Relaxed crystal structures

SrZnAl (C2/m), relaxed in r2SCAN:
{"group": "C2/m", "cell": {"a": 10.988, "b": 4.648, "c": 7.789, "beta": 132.61}, "sites": [["Sr", "4i", 0.0508, 0, 0.3097], ["Zn", "4i", 0.3259, 0, 0.2581], ["Al", "4i", 0.3397, 0, 0.9046]]}

SrZnAl (Pnma), relaxed in r2SCAN:
{"group": "Pnma", "cell": {"a": 7.768, "b": 4.657, "c": 8.003}, "sites": [["Sr", "4c", 0.0045, 0.25, 0.6965], ["Al", "4c", 0.1773, 0.25, 0.0808], ["Zn", "4c", 0.8113, 0.25, 0.0888]]}

ZnInGeAs3 (I-42d), relaxed in r2SCAN:
{"group": "I-42d", "cell": {"a": 5.809, "c": 34.777}, "sites": [["In", "4a", 0, 0, 0], ["In", "4b", 0, 0, 0.5], ["Zn", "8c", 0, 0, 0.1649], ["Ge", "8c", 0, 0, 0.3359], ["As", "8d", 0.2472, 0.25, 0.125], ["As", "16e", 0.2511, 0.7545, 0.0465]]}

LiY3Zn2 (P-3m1), relaxed in r2SCAN:
{"group": "P-3m1", "cell": {"a": 5.09, "c": 12.512}, "sites": [["Li", "2d", "1/3", "2/3", 0.1708], ["Y", "2c", 0, 0, 0.2566], ["Y", "2d", "1/3", "2/3", 0.4228], ["Y", "2d", "1/3", "2/3", 0.9173], ["Zn", "1a", 0, 0, 0], ["Zn", "1b", 0, 0, 0.5], ["Zn", "2d", "1/3", "2/3", 0.6735]]}

ZnGaGeAs3 (P2221), relaxed in r2SCAN:
{"group": "P222_1", "cell": {"a": 16.875, "b": 5.667, "c": 5.676}, "sites": [["Zn", "2a", 0.7524, 0, 0], ["Zn", "2b", 0.9185, 0.5, 0], ["Ge", "2a", 0.0841, 0, 0], ["Ge", "2b", 0.2502, 0.5, 0], ["Ga", "2a", 0.4139, 0, 0], ["Ga", "2b", 0.5818, 0.5, 0], ["As", "2c", 0, 0.7536, 0.25], ["As", "4e", 0.1658, 0.254, 0.2502], ["As", "4e", 0.332, 0.7485, 0.2557], ["As", "2d", 0.5, 0.2427, 0.25]]}
